Relaxed surfaces of GeBeCs2Te4 (Fddd)

Miller indices refer to the conventional cell with roughly a = 6.4 Å, b = 14.6 Å, c = 26.6 Å. A slab's termination, or an adsorbate's site, needn't be the most stable one. Unless it was free, the lattice is the bulk crystal's, which may come from another functional.

A (011) slab (4 Be, 8 Cs, 4 Ge and 16 Te atoms), relaxed in r2SCAN+rVV10 with the first 8 atoms held:
32
Lattice="6.5219 0 0 0 15.1579 0 0 0 27.1972" pbc="T T F"
Te 0.877 5.76 12.291
Te 2.384 13.339 12.291
Cs 2.446 2.095 12.763
Cs 0.815 9.674 12.763
Cs 4.076 6.495 14.434
Cs 5.707 14.074 14.434
Te 5.644 2.83 14.906
Te 4.138 10.409 14.906
Cs 0.752 3.252 8.599
Cs 2.509 10.831 8.599
Te 0.901 7.144 8.655
Te 2.36 14.723 8.655
Te 4.008 4.602 9.985
Te 5.775 12.181 9.985
Be 2.447 6.48 10.484
Ge 5.718 6.475 10.456
Be 0.814 14.059 10.484
Ge 4.065 14.053 10.456
Te 5.751 0.739 11.074
Te 4.032 8.318 11.074
Te 2.49 0.272 16.123
Te 0.771 7.851 16.123
Ge 0.804 2.116 16.741
Be 4.075 2.11 16.714
Ge 2.457 9.694 16.741
Be 5.708 9.689 16.714
Te 2.514 3.988 17.212
Te 0.747 11.567 17.212
Te 5.621 1.446 18.542
Te 4.161 9.025 18.542
Cs 5.77 5.338 18.599
Cs 4.013 12.917 18.599

A (012) slab (6 Be, 12 Cs, 6 Ge and 24 Te atoms), relaxed in r2SCAN+rVV10 with the first 22 atoms held:
48
Lattice="6.5219 0 0 3.261 19.4704 0 0 0 32.4087" pbc="T T F"
Te 4.014 11.393 12.72
Te 2.384 6.21 13.051
Cs 7.337 17.119 13.688
Cs 2.446 2.352 13.86
Te 7.399 13.26 14.496
Te 5.769 8.078 14.827
Ge 4.076 6.146 14.989
Be 7.337 6.146 14.989
Te 5.769 4.214 15.151
Te 4.138 18.502 15.482
Cs 2.446 9.94 16.118
Cs 4.076 14.644 16.29
Te 2.384 6.081 16.927
Te 4.014 0.899 17.258
Be 5.707 18.438 17.42
Ge 8.968 18.438 17.42
Te 7.275 16.506 17.582
Te 5.644 11.324 17.913
Cs 0.815 2.761 18.549
Cs 5.707 7.465 18.721
Te 4.138 18.373 19.357
Te 2.508 13.191 19.688
Te 5.662 1.087 8.209
Cs 9.083 16.859 9.259
Te 2.517 2.918 10.046
Ge 0.851 0.96 10.095
Be 4.121 0.984 10.119
Te 5.829 18.51 10.283
Te 7.417 13.407 10.617
Cs 5.717 4.517 11.233
Cs 7.319 9.77 11.751
Te 5.69 0.834 12.074
Ge 5.708 13.34 12.536
Te 4.02 15.274 12.508
Be 2.449 13.345 12.558
Te 2.502 9.309 19.9
Be 4.073 11.238 19.851
Ge 7.335 11.244 19.873
Te 4.093 4.28 20.334
Cs 5.725 14.814 20.658
Cs 4.066 0.597 21.175
Te 5.627 11.177 21.792
Te 7.214 6.073 22.126
Be 5.662 4.13 22.29
Ge 2.41 4.154 22.314
Te 0.744 2.195 22.362
Cs 3.961 7.725 23.149
Te 4.121 4.026 24.199

A (013) slab (6 Be, 12 Cs, 6 Ge and 24 Te atoms), relaxed in r2SCAN+rVV10:
48
Lattice="6.5219 0 0 0 25.0597 0 0 0 27.7609" pbc="T T F"
Te 2.419 7.154 8.142
Te 4.102 19.684 8.142
Te 5.808 9.295 9.585
Te 0.713 21.825 9.585
Cs 2.544 3.824 10.041
Be 0.885 7.414 10.043
Ge 4.133 7.394 10.015
Cs 3.977 16.353 10.041
Ge 2.389 19.924 10.015
Be 5.637 19.944 10.043
Cs 2.501 11.073 10.328
Cs 4.021 23.603 10.328
Te 5.838 5.546 10.6
Te 0.684 18.076 10.6
Te 0.713 0.706 11.944
Te 5.809 13.236 11.944
Te 2.457 7.631 11.983
Te 4.065 20.16 11.983
Cs 5.838 9.425 13.445
Cs 0.684 21.955 13.445
Te 3.863 2.838 13.59
Te 2.659 15.367 13.59
Be 2.299 0.917 13.88
Ge 5.546 0.917 13.88
Ge 0.976 13.447 13.88
Be 4.223 13.447 13.88
Te 2.659 11.527 14.171
Te 3.863 24.057 14.171
Cs 0.684 4.939 14.315
Cs 5.838 17.469 14.315
Te 0.713 1.128 15.817
Te 4.065 6.734 15.778
Te 5.809 13.658 15.817
Te 2.457 19.264 15.778
Te 0.684 8.819 17.161
Te 5.838 21.348 17.161
Cs 4.021 3.291 17.433
Cs 2.501 15.821 17.433
Ge 2.389 6.971 17.746
Be 5.637 6.95 17.718
Cs 3.977 10.541 17.72
Be 0.885 19.48 17.718
Ge 4.133 19.501 17.746
Cs 2.544 23.071 17.72
Te 0.713 5.069 18.176
Te 5.808 17.599 18.176
Te 4.102 7.21 19.618
Te 2.419 19.74 19.618
